Relaxed structures: Ba2Pd3As3

One point defect at a time was put into Ba2Pd3As3: As vacancy (3-fold site); Pd vacancy (site 2 of 4); Ba vacancy (next to 6 As and 8 Pd). The perfect cell has 32 atoms. Its lattice was held, and the atoms relaxed.

A neutral As vacancy (3-fold site) in Ba2Pd3As3 (Immm), 32-atom cell, relaxed in r2SCAN:
31
Lattice="4.4611 4.5169 0 4.4611 -4.5169 0 2.2305 2.2585 -18.1039" pbc="T T T"
Pd 4.461 0 -18.06
Pd 2.231 2.258 -18.077
Pd 6.692 2.258 -18.077
As 6.692 -0.001 -16.663
As 6.691 4.518 -16.663
Ba 4.462 2.26 -15.483
Ba 8.921 2.257 -15.483
Pd 6.695 -0.011 -14.148
Pd 6.688 4.528 -14.148
As 4.461 0 -12.952
As 4.461 4.517 -12.942
Ba 2.231 2.258 -11.719
Ba 6.692 2.258 -11.748
As 4.461 0 -10.366
As 4.461 4.517 -10.363
Pd 6.692 0.051 -9.117
Pd 4.504 2.258 -9.09
Pd 8.879 2.258 -9.09
Pd 6.691 4.466 -9.117
As 2.231 2.258 -7.958
As 6.692 2.258 -7.77
Ba 4.461 0 -6.452
Ba 4.461 4.517 -6.454
As 2.231 2.258 -5.345
Pd 4.788 -2.26 -3.777
Pd 4.134 2.26 -3.777
Ba 2.231 -0.054 -2.556
Ba 6.691 0.054 -2.556
As 4.433 -2.258 -1.338
As 4.489 2.258 -1.338
Pd 2.231 2.258 -0.006

A neutral As vacancy (3-fold site) in Ba2Pd3As3 (Immm), 32-atom cell, relaxed in PBEsol:
31
Lattice="4.406 4.4503 0 4.406 -4.4503 0 2.203 2.2251 -17.9382" pbc="T T T"
Pd 4.406 0 -17.897
Pd 2.203 2.225 -17.915
Pd 6.609 2.225 -17.915
As 6.612 -0.002 -16.511
As 6.606 4.452 -16.511
Ba 4.408 2.225 -15.347
Ba 8.81 2.225 -15.347
Pd 6.612 -0.013 -14.019
Pd 6.606 4.464 -14.019
As 4.406 0 -12.841
As 4.406 4.45 -12.831
Ba 2.203 2.225 -11.609
Ba 6.609 2.225 -11.647
As 4.406 0 -10.266
As 4.406 4.45 -10.264
Pd 6.609 0.059 -9.025
Pd 4.456 2.225 -8.996
Pd 8.762 2.225 -8.996
Pd 6.609 4.391 -9.025
As 2.203 2.225 -7.881
As 6.609 2.225 -7.67
Ba 4.406 0 -6.373
Ba 4.406 4.45 -6.375
As 2.203 2.225 -5.287
Pd 4.696 -2.227 -3.76
Pd 4.116 2.227 -3.76
Ba 2.204 -0.048 -2.548
Ba 6.608 0.048 -2.548
As 4.376 -2.224 -1.333
As 4.436 2.224 -1.333
Pd 2.203 2.225 -0.013

A neutral Pd vacancy (site 2 of 4) in Ba2Pd3As3 (Immm), 32-atom cell, relaxed in r2SCAN:
{"group": "C2/m", "cell": {"a": 6.349, "b": 36.208, "c": 6.349, "beta": 90.71}, "sites": [["As", "4g", 0, 0.285, 0], ["As", "4g", 0, 0.3597, 0], ["As", "4h", 0, 0.1423, 0.5], ["As", "4h", 0, 0.2153, 0.5], ["As", "8j", 0.2374, 0.4621, 0.2375], ["Ba", "4g", 0, 0.1761, 0], ["Ba", "4h", 0, 0.3239, 0.5], ["Ba", "8j", 0.243, 0.0705, 0.257], ["Pd", "2a", 0, 0, 0], ["Pd", "2b", 0, 0.5, 0], ["Pd", "2d", 0, 0.5, 0.5], ["Pd", "8j", 0.2494, 0.1082, 0.7492], ["Pd", "8j", 0.2496, 0.2496, 0.7512]]}

A neutral Pd vacancy (site 2 of 4) in Ba2Pd3As3 (Immm), 32-atom cell, relaxed in PBEsol:
{"group": "C2/m", "cell": {"a": 6.262, "b": 35.876, "c": 6.262, "beta": 90.57}, "sites": [["As", "4g", 0, 0.2851, 0], ["As", "4g", 0, 0.3595, 0], ["As", "4h", 0, 0.1421, 0.5], ["As", "4h", 0, 0.2153, 0.5], ["As", "8j", 0.2386, 0.4619, 0.2386], ["Ba", "4g", 0, 0.1759, 0], ["Ba", "4h", 0, 0.3239, 0.5], ["Ba", "8j", 0.2435, 0.0706, 0.2564], ["Pd", "2a", 0, 0, 0], ["Pd", "2b", 0, 0.5, 0], ["Pd", "2d", 0, 0.5, 0.5], ["Pd", "8j", 0.2494, 0.1082, 0.7491], ["Pd", "8j", 0.2496, 0.2495, 0.7511]]}

A neutral Ba vacancy (next to 6 As and 8 Pd) in Ba2Pd3As3 (Immm), 32-atom cell, relaxed in r2SCAN:
31
Lattice="4.4611 4.5169 0 4.4611 -4.5169 0 2.2305 2.2585 -18.1039" pbc="T T T"
Pd 8.922 0.073 -18.04
Pd 6.766 2.259 -18.023
Pd 11.078 2.258 -18.023
Pd 8.922 4.444 -18.04
As 6.692 0 -16.685
As 6.692 4.517 -16.685
Ba 4.461 2.258 -15.509
Pd 6.692 0 -14.191
Pd 6.692 4.517 -14.19
As 4.461 -0.037 -13.019
As 8.922 0.037 -13.019
Ba 6.664 -2.258 -11.812
Ba 6.719 2.258 -11.812
As 4.461 0.013 -10.378
As 4.461 4.504 -10.378
Pd 6.692 0 -9.117
Pd 4.461 2.258 -9.061
Pd 8.922 2.258 -9.084
Pd 6.692 4.517 -9.117
As 2.228 2.256 -7.827
As 6.694 2.261 -7.827
Ba 4.462 -0.003 -6.392
Ba 8.921 0.003 -6.392
As 2.233 2.246 -5.115
As 6.689 2.271 -5.115
Pd 4.461 -2.258 -3.892
Pd 4.461 2.258 -3.891
Ba 6.692 0 -2.572
Ba 2.231 0 -2.495
As 4.461 -2.258 -1.325
As 4.461 2.258 -1.324

A neutral Ba vacancy (next to 6 As and 8 Pd) in Ba2Pd3As3 (Immm), 32-atom cell, relaxed in PBEsol:
31
Lattice="4.406 4.4503 0 4.406 -4.4503 0 2.203 2.2251 -17.9382" pbc="T T T"
Pd 8.812 0.065 -17.881
Pd 6.678 2.225 -17.865
Pd 10.946 2.225 -17.865
Pd 8.812 4.386 -17.881
As 6.609 0 -16.52
As 6.609 4.45 -16.52
Ba 4.406 2.225 -15.364
Pd 6.609 0 -14.054
Pd 6.609 4.45 -14.053
As 4.406 -0.055 -12.91
As 8.812 0.055 -12.91
Ba 6.591 -2.225 -11.694
Ba 6.627 2.225 -11.694
As 4.406 0.007 -10.282
As 4.406 4.443 -10.282
Pd 6.609 0 -9.029
Pd 4.406 2.225 -8.971
Pd 8.812 2.225 -8.995
Pd 6.609 4.45 -9.03
As 6.605 -2.228 -7.746
As 6.613 2.228 -7.746
Ba 4.408 -0.003 -6.331
Ba 8.81 0.003 -6.331
As 2.205 2.21 -5.069
As 6.607 2.24 -5.069
Pd 4.406 -2.225 -3.864
Pd 4.406 2.225 -3.863
Ba 6.609 0 -2.553
Ba 2.203 0 -2.477
As 4.406 -2.225 -1.33
As 4.406 2.225 -1.33
